Relaxed structures from a DFT study of randomly placed Al vacancies in RuAl (Pm-3m); 2.8 per 100 lattice sites, or 6% of the Al sites

They can include metastable forms, forms that only their symmetry keeps from distorting, and reference structures, such as a clean host or a free molecule. Many lattices were held, and may come from another functional. Learned potentials proposed many of the starting structures, and made any amorphous part.

A periodic cell (100 Al and 106 Ru atoms), relaxed in PBEsol with the lattice free:
206
Lattice="0.0029 -11.8424 5.9419 2.9676 -5.9177 -11.8751 14.8216 2.9548 2.9666" pbc="T T T"
Al 4.451 -7.397 -10.436
Ru 2.989 -11.819 -8.89
Ru 3.023 -8.831 -8.851
Ru 5.869 -8.779 -8.855
Ru 5.896 -5.946 -8.896
Ru 3.054 -6.006 -8.821
Ru 11.787 -5.877 -8.838
Ru 8.995 -5.828 -8.833
Al 7.389 -10.339 -7.47
Al 7.469 -7.373 -7.506
Al 4.487 -13.287 -7.384
Al 4.534 -10.336 -7.36
Al 10.345 -10.342 -7.384
Al 10.328 -7.451 -7.36
Al 13.332 -7.399 -7.419
Al 7.366 -4.489 -7.394
Al 4.466 -4.446 -7.4
Al 13.382 -4.429 -7.436
Al 16.313 -4.439 -7.416
Ru 2.984 -11.82 -5.951
Ru 3.059 -8.77 -6.035
Ru 5.862 -6.164 -6.001
Ru 11.792 -5.832 -6.033
Ru 8.967 -3.074 -6.022
Ru 11.796 -3.018 -5.989
Ru 2.977 -14.791 -5.929
Ru 5.952 -14.78 -5.925
Ru 8.824 -11.761 -5.873
Ru 11.868 -11.846 -5.935
Ru 11.848 -8.886 -5.932
Ru 14.822 -8.871 -5.935
Ru 8.827 -6.005 -5.873
Ru 2.913 -5.861 -5.916
Ru 14.819 -5.919 -5.939
Ru 2.928 -3.036 -5.858
Ru 5.915 -2.968 -5.946
Ru 14.827 -2.958 -5.933
Ru 6.03 -11.771 -5.833
Ru 8.637 -8.88 -5.652
Ru 6.218 -8.77 -5.627
Al 4.452 -16.279 -4.452
Al 10.366 -13.329 -4.456
Al 4.395 -10.349 -4.471
Al 10.448 -7.37 -4.46
Al 13.313 -7.366 -4.482
Al 16.316 -7.386 -4.451
Al 4.511 -4.49 -4.467
Al 7.357 -4.483 -4.511
Al 13.314 -1.505 -4.485
Al 16.321 -1.474 -4.504
Al 7.421 -16.3 -4.441
Al 7.479 -13.398 -4.439
Al 13.292 -13.371 -4.45
Al 4.456 -13.313 -4.448
Al 10.435 -10.393 -4.444
Al 13.35 -10.366 -4.441
Al 16.306 -10.359 -4.45
Al 4.35 -7.352 -4.404
Al 10.359 -4.477 -4.434
Al 13.362 -4.421 -4.437
Al 16.271 -4.429 -4.445
Al 10.343 -1.484 -4.444
Ru 6.173 -8.878 -3.222
Ru 8.669 -8.889 -3.202
Ru 2.988 -14.799 -2.953
Ru 5.947 -14.798 -2.964
Ru 14.834 -14.797 -2.975
Ru 11.863 -11.859 -2.961
Ru 14.823 -11.866 -2.962
Ru 2.976 -11.838 -2.959
Ru 5.99 -11.789 -3.039
Ru 8.842 -11.782 -3.019
Ru 2.985 -8.877 -2.96
Ru 11.852 -8.882 -2.968
Ru 14.827 -8.862 -2.973
Ru 5.976 -6.003 -3.01
Ru 8.817 -6.012 -3.044
Ru 11.869 -5.917 -2.959
Ru 14.823 -5.917 -2.971
Ru 2.889 -5.837 -3.008
Ru 2.922 -3.035 -3.042
Ru 5.931 -2.984 -2.986
Ru 8.879 -3.006 -2.997
Ru 11.857 -2.971 -2.986
Ru 8.936 -14.862 -2.913
Ru 11.804 -14.847 -2.909
Ru 14.893 -2.869 -2.902
Al 16.349 -13.35 -1.453
Al 4.458 -13.323 -1.487
Al 7.424 -13.328 -1.482
Al 10.347 -13.275 -1.505
Al 13.339 -13.335 -1.474
Al 1.492 -10.361 -1.474
Al 4.498 -10.351 -1.52
Al 13.348 -10.359 -1.485
Al 16.313 -10.359 -1.492
Al 10.342 -10.346 -1.516
Al 1.489 -7.395 -1.475
Al 4.455 -7.393 -1.522
Al 10.341 -7.427 -1.521
Al 13.344 -7.403 -1.478
Al 16.346 -7.37 -1.519
Al 4.47 -4.463 -1.509
Al 7.407 -4.46 -1.485
Al 10.346 -4.472 -1.519
Al 16.316 -4.477 -1.494
Al 13.351 -4.434 -1.479
Al 1.489 -1.493 -1.491
Al 4.431 -1.511 -1.517
Al 7.419 -1.54 -1.493
Al 10.365 -1.493 -1.51
Al 13.291 -1.484 -1.479
Al 7.407 -10.389 -1.434
Al 7.406 -7.385 -1.422
Al 1.482 -4.425 -1.428
Ru 14.885 -2.907 -0.055
Ru 14.869 -0.066 -0.056
Ru 8.853 0.036 -0.064
Ru 5.983 0.051 -0.085
Ru 2.99 -11.851 -0.001
Ru 5.925 -11.864 0.009
Ru 8.901 -11.854 0.008
Ru 11.849 -11.842 0.003
Ru 14.827 -11.848 -0.001
Ru 2.994 -8.884 -0.009
Ru 5.923 -8.879 -0.008
Ru 8.893 -8.887 -0.007
Ru 11.844 -8.896 -0.004
Ru 14.845 -8.879 -0.004
Ru 2.987 -5.925 0.003
Ru 5.903 -5.916 0.009
Ru 8.911 -5.926 0
Ru 11.843 -5.928 -0.006
Ru 14.837 -5.919 -0.001
Ru 5.915 -2.955 0.007
Ru 8.907 -2.963 -0.006
Ru 11.839 -2.968 -0.002
Ru 2.993 -2.95 0.006
Ru 2.986 -0.003 0.001
Ru 11.839 -0.008 0.009
Al 7.445 -13.371 1.452
Al 1.48 -13.297 1.481
Al 4.472 -13.313 1.517
Al 1.491 -10.359 1.482
Al 4.464 -10.365 1.501
Al 7.41 -10.37 1.459
Al 10.359 -10.36 1.499
Al 13.367 -10.382 1.494
Al 16.314 -10.381 1.502
Al 1.489 -7.403 1.479
Al 4.473 -7.424 1.517
Al 7.411 -7.4 1.487
Al 10.349 -7.431 1.511
Al 13.34 -7.406 1.471
Al 1.49 -4.427 1.487
Al 4.413 -4.407 1.519
Al 7.417 -4.439 1.477
Al 10.373 -4.435 1.497
Al 13.362 -4.425 1.454
Al 7.41 -1.471 1.474
Al 13.341 -1.49 1.472
Al 4.512 -1.413 1.489
Al 10.319 -1.445 1.489
Al 10.349 1.478 1.487
Al 13.358 1.454 1.458
Ru 2.97 -11.85 2.972
Ru 11.863 -11.851 2.951
Ru 14.859 -11.92 3.017
Ru 5.997 -11.814 3.033
Ru 8.835 -11.812 3.016
Ru 2.968 -8.874 2.974
Ru 6 -8.929 3.041
Ru 11.866 -8.886 2.965
Ru 14.818 -8.89 2.967
Ru 2.958 -5.916 2.975
Ru 5.927 -5.902 2.97
Ru 8.886 -5.919 2.976
Ru 11.864 -5.919 2.959
Ru 14.816 -5.923 2.967
Ru 5.932 -2.961 2.971
Ru 8.872 -2.952 2.982
Ru 14.817 -2.965 2.973
Ru 11.862 -2.948 2.963
Ru 11.852 -0.013 2.958
Ru 14.807 -0.006 2.965
Ru 14.819 2.953 2.964
Ru 8.816 -8.929 3.058
Al 4.421 -10.361 4.447
Al 10.409 -10.375 4.444
Al 10.384 -7.398 4.442
Al 10.376 -4.439 4.449
Al 1.492 -10.358 4.466
Al 13.344 -10.374 4.459
Al 4.455 -7.388 4.455
Al 13.345 -7.401 4.463
Al 7.373 -7.326 4.489
Al 13.34 -4.44 4.466
Al 13.36 -1.466 4.479
Ru 5.966 -8.923 5.88
Ru 8.85 -8.92 5.856
Ru 11.851 -8.887 5.949
Ru 14.829 -8.89 5.944
Ru 11.848 -5.932 5.948
Ru 14.842 -5.914 5.947
Al 7.425 -10.348 7.394
Al 13.35 -7.4 7.422

A periodic cell (100 Al and 106 Ru atoms), relaxed in PBEsol with the lattice free:
206
Lattice="-2.9579 5.9282 -11.8651 2.9618 -11.8637 -5.9372 -14.8039 -2.9659 0.0026" pbc="T T T"
Ru -0.046 -5.862 -17.749
Al -7.386 -7.414 -16.365
Al -13.274 -7.408 -16.329
Al -10.357 -7.416 -16.325
Al -4.447 -7.412 -16.332
Al -7.397 -4.461 -16.315
Al -4.518 -4.478 -16.292
Ru -14.867 -6.022 -14.873
Ru -2.909 -5.871 -14.912
Ru -0.035 -5.858 -14.901
Ru -2.91 -3.065 -14.876
Ru -11.849 -8.906 -14.834
Ru -8.818 -8.838 -14.789
Ru -8.814 -6.017 -14.774
Ru -5.967 -5.99 -14.784
Ru -11.846 -5.944 -14.828
Ru -14.8 -2.979 -14.818
Ru -11.839 -2.983 -14.828
Ru -8.866 -2.989 -14.819
Ru -5.909 -2.988 -14.808
Al -4.359 -7.385 -13.468
Al -13.356 -10.365 -13.367
Al -1.445 -7.39 -13.421
Al -13.337 -4.481 -13.367
Al -4.413 -1.513 -13.371
Al -1.491 -1.507 -13.352
Al -7.395 1.48 -13.352
Al -10.346 -10.336 -13.347
Al -13.341 -7.443 -13.317
Al -10.394 -7.423 -13.337
Al -10.348 -4.471 -13.347
Al -7.367 -4.482 -13.308
Al -4.421 -4.52 -13.304
Al -1.509 -4.503 -13.268
Al -16.278 -1.484 -13.344
Al -13.314 -1.484 -13.34
Al -10.359 -1.485 -13.347
Al -7.404 -1.486 -13.348
Al -4.44 1.478 -13.348
Ru -11.854 -8.91 -11.866
Ru -8.816 -8.851 -11.906
Ru -5.909 -8.666 -11.859
Ru -8.833 -5.988 -11.902
Ru -14.801 -5.934 -11.874
Ru -11.833 -5.925 -11.854
Ru -14.802 -2.98 -11.865
Ru -11.832 -2.981 -11.858
Ru -8.88 -2.984 -11.857
Ru -5.913 -2.977 -11.879
Ru -2.975 -2.989 -11.852
Ru -14.801 0.009 -11.856
Ru -5.919 -0.004 -11.868
Ru -2.961 -0.013 -11.861
Ru -14.806 2.953 -11.864
Ru -11.839 2.951 -11.854
Ru -8.881 2.951 -11.86
Ru -5.919 2.96 -11.856
Ru -2.957 2.957 -11.856
Ru -0.081 -8.846 -11.815
Ru -5.868 -6.143 -11.846
Ru -0.056 -5.989 -11.807
Ru -11.829 0.007 -11.846
Ru -8.881 0.001 -11.849
Ru -2.934 -8.637 -11.636
Ru -2.973 -6.18 -11.593
Al -13.277 -10.412 -10.412
Al -10.342 -10.366 -10.416
Al -7.38 -10.399 -10.444
Al -4.481 -10.386 -10.427
Al -13.322 -7.417 -10.379
Al -10.363 -7.423 -10.384
Al -7.384 -4.476 -10.395
Al -13.329 -4.444 -10.369
Al -10.34 -4.426 -10.36
Al -4.517 -4.407 -10.378
Al -1.454 -4.398 -10.382
Al -16.272 -1.492 -10.378
Al -13.317 -1.483 -10.407
Al -10.345 -1.481 -10.359
Al -7.396 -1.491 -10.408
Al -4.464 -1.475 -10.366
Al -1.458 -1.463 -10.358
Al -4.461 1.444 -10.36
Al -16.267 1.459 -10.355
Al -7.419 1.502 -10.36
Al -4.428 4.424 -10.393
Al -7.465 -7.407 -10.305
Al -10.351 1.441 -10.32
Al -13.3 1.496 -10.345
Ru -2.958 -6.201 -9.163
Ru -2.949 -8.636 -9.15
Ru -5.864 -8.849 -8.971
Ru -0.068 -8.846 -8.974
Ru -0.063 -6.004 -8.966
Ru -11.85 -11.856 -8.907
Ru -8.876 -11.843 -8.913
Ru -5.92 -11.845 -8.912
Ru -11.852 -8.909 -8.902
Ru -8.881 -8.925 -8.902
Ru -5.853 -5.98 -8.948
Ru -11.831 -5.924 -8.904
Ru -8.891 -5.912 -8.898
Ru -2.975 -2.984 -8.919
Ru -0.007 -2.969 -8.895
Ru -11.884 -2.92 -8.859
Ru -8.821 -2.935 -8.852
Ru -2.961 0.005 -8.89
Ru -8.922 3.011 -8.856
Ru -5.905 2.961 -8.9
Ru -2.96 2.951 -8.902
Ru -14.753 -2.895 -8.815
Ru -5.979 -2.928 -8.837
Ru -14.747 -0.058 -8.823
Ru -11.88 -0.039 -8.837
Ru -8.789 -0.029 -8.814
Ru -6.007 -0.022 -8.813
Al 1.459 -10.356 -7.491
Al -4.416 -10.332 -7.466
Al -1.499 -10.34 -7.469
Al -4.419 -4.487 -7.454
Al -1.509 -4.499 -7.468
Al -10.359 -13.343 -7.429
Al -10.395 -10.402 -7.397
Al -7.37 -10.351 -7.449
Al -13.343 -7.442 -7.448
Al -10.358 -7.423 -7.419
Al -7.398 -7.417 -7.418
Al -4.471 -7.421 -7.37
Al 1.464 -7.43 -7.414
Al -13.318 -4.487 -7.416
Al -7.377 -4.515 -7.441
Al -10.368 -4.435 -7.406
Al -10.355 -1.485 -7.423
Al -4.419 -1.483 -7.422
Al -1.484 -1.494 -7.422
Al -10.326 1.499 -7.385
Al -4.463 1.512 -7.381
Al -1.544 1.515 -7.38
Al -1.422 -7.445 -7.34
Al -7.385 1.607 -7.344
Ru -5.916 -11.852 -5.952
Ru -2.955 -11.847 -5.964
Ru -14.754 -2.913 -5.998
Ru -11.904 -2.903 -5.989
Ru -8.812 -2.915 -5.996
Ru -5.985 -2.919 -6.01
Ru -14.757 -0.041 -5.994
Ru -11.875 -0.035 -5.981
Ru -8.828 -0.037 -5.992
Ru -5.974 -0.032 -5.985
Ru -11.899 -11.928 -5.892
Ru -8.874 -11.845 -5.948
Ru 0.04 -11.779 -5.89
Ru 0.048 -8.997 -5.864
Ru -11.851 -8.9 -5.935
Ru -8.877 -8.911 -5.932
Ru -5.92 -8.91 -5.935
Ru -2.951 -8.897 -5.948
Ru -11.844 -5.939 -5.931
Ru -8.886 -5.923 -5.928
Ru -5.915 -5.918 -5.933
Ru -2.958 -5.942 -5.945
Ru 0 -5.924 -5.937
Ru -2.964 -2.979 -5.949
Ru -0.012 -2.987 -5.947
Ru -2.962 -0.002 -5.934
Al -13.33 -4.451 -4.463
Al -10.364 -4.398 -4.505
Al -4.459 -4.422 -4.473
Al -10.357 -1.478 -4.461
Al -4.448 -1.489 -4.464
Al -1.461 -1.468 -4.48
Al -4.447 1.412 -4.475
Al -1.479 1.489 -4.461
Al -10.378 -10.394 -4.447
Al -7.375 -10.413 -4.42
Al -13.321 -7.414 -4.44
Al -10.364 -7.421 -4.446
Al -7.395 -7.422 -4.449
Al -4.439 -7.427 -4.446
Al -1.471 -7.43 -4.444
Al 1.477 -7.398 -4.447
Al -7.398 -4.437 -4.449
Al -1.489 -4.449 -4.448
Al -13.327 -1.473 -4.423
Al -7.401 -1.476 -4.422
Ru -11.839 -5.918 -2.967
Ru -8.889 -5.926 -2.976
Ru -5.918 -5.931 -2.971
Ru -2.96 -5.94 -2.97
Ru -0.002 -5.937 -2.967
Ru -14.809 -2.97 -2.968
Ru -11.843 -2.973 -2.976
Ru -8.888 -2.965 -2.974
Ru -5.912 -2.955 -2.963
Ru -2.959 -2.95 -2.967
Ru -0.003 -2.96 -2.966
Ru -5.925 0.024 -2.977
Ru -2.964 -0.003 -2.965
Al -13.352 -4.429 -1.459
Al -10.36 -4.449 -1.482
Al -7.4 -4.448 -1.488
Al -10.363 -1.483 -1.488
Al -7.403 -1.481 -1.489
Al -4.423 -1.458 -1.459
Al -1.479 -1.473 -1.466

A periodic cell (100 Al and 106 Ru atoms), relaxed in PBEsol with the lattice free:
206
Lattice="0.0028 -5.9371 11.8701 -8.8759 8.8966 5.9285 -11.8402 -8.9 -2.9675" pbc="T T T"
Al -13.309 -7.419 -1.476
Al -10.318 -7.421 -1.483
Ru -8.824 -5.866 -0.061
Ru -8.806 -3.031 -0.061
Ru -5.987 -3.022 -0.058
Ru -11.825 -8.899 0.005
Ru -14.791 -5.927 -0.003
Ru -11.799 -5.924 -0.02
Al -13.305 -7.415 1.476
Al -10.358 -7.418 1.483
Al -7.395 -4.458 1.531
Al -4.454 -4.453 1.479
Al -16.278 -4.44 1.472
Al -13.303 -4.443 1.462
Al -10.341 -4.438 1.469
Al -13.312 -1.493 1.468
Al -10.339 -1.512 1.457
Al -7.399 -1.479 1.485
Al -4.466 -1.505 1.461
Al -1.488 -1.488 1.483
Al -4.436 1.489 1.501
Ru -17.702 0.061 2.882
Ru -14.846 0.053 2.903
Ru -11.887 -8.977 3.019
Ru -8.902 -8.91 2.975
Ru -14.799 -5.916 2.959
Ru -11.817 -5.918 2.957
Ru -8.896 -5.934 2.971
Ru -5.914 -5.93 2.979
Ru -17.752 -2.967 2.974
Ru -14.787 -2.975 2.969
Ru -11.831 -2.977 2.97
Ru -8.883 -2.972 2.973
Ru -5.915 -2.969 2.975
Ru -2.976 -2.981 2.974
Ru -20.701 0.005 2.963
Ru -11.852 -0.003 2.954
Ru -8.884 0.002 2.959
Ru -5.918 0.002 2.969
Ru -2.964 -0.005 2.971
Ru -8.885 2.966 2.969
Ru -5.915 2.971 2.974
Ru -11.907 -11.776 3.059
Al -7.405 -7.423 4.401
Al -13.308 -7.345 4.374
Al -19.213 -1.465 4.422
Al -16.274 -1.482 4.441
Al -13.333 -1.468 4.421
Al -10.36 -1.474 4.408
Al -1.488 -1.489 4.409
Al -13.37 4.448 4.395
Al -10.366 4.452 4.447
Al -7.399 4.452 4.449
Al -10.326 -10.341 4.537
Al -10.393 -7.428 4.451
Al -16.254 -4.478 4.48
Al -10.349 -4.492 4.504
Al -4.445 -4.456 4.497
Al -13.283 -4.433 4.477
Al -7.424 -4.435 4.478
Al -7.401 -1.481 4.453
Al -4.431 -1.485 4.46
Al -16.279 1.402 4.516
Al -13.323 1.456 4.456
Al -10.371 1.474 4.45
Al -7.417 1.461 4.471
Al -4.41 1.465 4.47
Ru -11.868 -11.819 5.879
Ru -14.567 -8.923 5.913
Ru -17.755 -2.972 5.931
Ru -14.791 -2.974 5.925
Ru -5.909 -2.969 5.932
Ru -17.761 -0.013 5.949
Ru -14.781 -0.013 5.942
Ru -5.906 0.002 5.941
Ru -14.852 3.009 5.873
Ru -11.867 2.962 5.913
Ru -8.884 2.955 5.927
Ru -5.905 2.96 5.935
Ru -11.865 5.922 5.918
Ru -8.88 5.929 5.936
Ru -12.042 -8.894 5.951
Ru -8.853 -8.836 5.969
Ru -14.721 -5.976 6
Ru -11.874 -5.986 5.986
Ru -8.83 -6.005 5.982
Ru -5.985 -6.001 5.99
Ru -11.767 -2.912 5.972
Ru -8.939 -2.91 5.98
Ru -2.905 -2.922 6
Ru -11.799 -0.062 5.984
Ru -8.932 -0.059 5.992
Ru -2.902 -0.049 5.985
Al -10.33 -10.38 7.42
Al -16.248 -7.465 7.373
Al -10.366 -7.467 7.416
Al -10.36 -4.49 7.421
Al -4.444 -4.457 7.417
Al -1.477 -4.5 7.424
Al -16.271 -4.449 7.422
Al -13.29 -4.398 7.415
Al -7.413 -4.409 7.414
Al -19.244 -1.505 7.418
Al -16.277 -1.5 7.427
Al -13.346 -1.505 7.416
Al -7.364 -1.494 7.417
Al -4.429 -1.459 7.443
Al -16.278 1.483 7.423
Al -13.335 1.496 7.402
Al -10.373 1.512 7.413
Al -7.399 1.477 7.416
Al -4.4 1.479 7.436
Al -10.367 4.441 7.41
Al -7.393 4.436 7.416
Al -13.304 -10.466 7.49
Al -4.461 -7.448 7.466
Ru -14.712 -6.006 8.821
Ru -11.891 -6.003 8.848
Ru -8.84 -5.995 8.841
Ru -5.986 -5.974 8.843
Ru -2.905 -2.926 8.843
Ru -11.789 -0.086 8.841
Ru -8.938 -0.068 8.837
Ru -11.793 -11.868 8.915
Ru -8.684 -11.883 8.9
Ru -11.872 -8.853 8.858
Ru -8.67 -8.866 8.871
Ru -6.135 -8.92 8.922
Ru -14.726 -8.846 8.854
Ru -17.751 -5.959 8.873
Ru -2.969 -5.935 8.91
Ru -17.774 -2.967 8.923
Ru -14.79 -2.976 8.917
Ru -5.906 -2.969 8.907
Ru -11.777 -2.895 8.868
Ru -8.942 -2.921 8.857
Ru -14.787 -0.015 8.902
Ru -5.911 -0.009 8.899
Ru -11.847 2.963 8.906
Ru -8.874 2.959 8.907
Ru -5.91 2.954 8.916
Ru -8.873 5.924 8.892
Al -10.305 -10.347 10.29
Al -16.26 -4.493 10.301
Al -10.368 -4.496 10.329
Al -4.435 -4.455 10.337
Al -13.282 -4.45 10.347
Al -13.305 -10.389 10.378
Al -16.262 -7.409 10.375
Al -13.326 -7.399 10.444
Al -10.332 -7.425 10.378
Al -4.474 -7.422 10.375
Al -19.24 -4.473 10.367
Al -7.426 -4.432 10.354
Al -1.467 -4.449 10.383
Al -16.279 -1.485 10.387
Al -13.365 -1.486 10.432
Al -10.356 -1.474 10.436
Al -7.402 -1.489 10.385
Al -4.396 -1.472 10.375
Al -7.419 1.446 10.355
Al -13.297 1.456 10.351
Al -10.368 1.465 10.379
Al -10.354 4.449 10.394
Al -7.422 4.473 10.411
Al -7.4 -7.335 10.455
Ru -14.788 -8.9 11.848
Ru -11.805 -8.91 11.838
Ru -17.685 -5.867 11.931
Ru -14.854 -5.859 11.922
Ru -11.837 -5.928 11.868
Ru -8.899 -5.918 11.873
Ru -5.906 -5.913 11.868
Ru -2.966 -5.933 11.868
Ru -14.839 -3.062 11.88
Ru -17.727 -3.037 11.878
Ru -11.857 -2.973 11.856
Ru -8.889 -2.985 11.855
Ru -5.902 -2.974 11.853
Ru -2.962 -2.987 11.868
Ru -11.868 -0.002 11.876
Ru -8.87 0.009 11.873
Ru -5.904 0.002 11.859
Ru -14.837 0.068 11.899
Ru -11.858 2.95 11.866
Ru -8.872 2.951 11.858
Al -16.277 -1.505 13.224
Al -16.264 -7.463 13.35
Al -19.251 -4.406 13.348
Al -10.368 -1.488 13.345
Al -7.396 -1.496 13.341
Al -4.411 -1.465 13.324
Al -13.323 -4.419 13.385
Al -10.376 -4.438 13.36
Al -7.395 -4.442 13.354
Al -13.379 -1.497 13.354
Al -10.364 1.483 13.355
Al -7.365 1.506 13.372
Ru -11.866 -2.961 14.84
Ru -11.863 -0.014 14.832
Ru -8.877 0.002 14.825
Ru -5.912 -0.003 14.822
Ru -8.859 2.969 14.843
Ru -14.998 -2.974 14.86
Al -10.36 1.478 16.319
Al -7.387 1.473 16.316
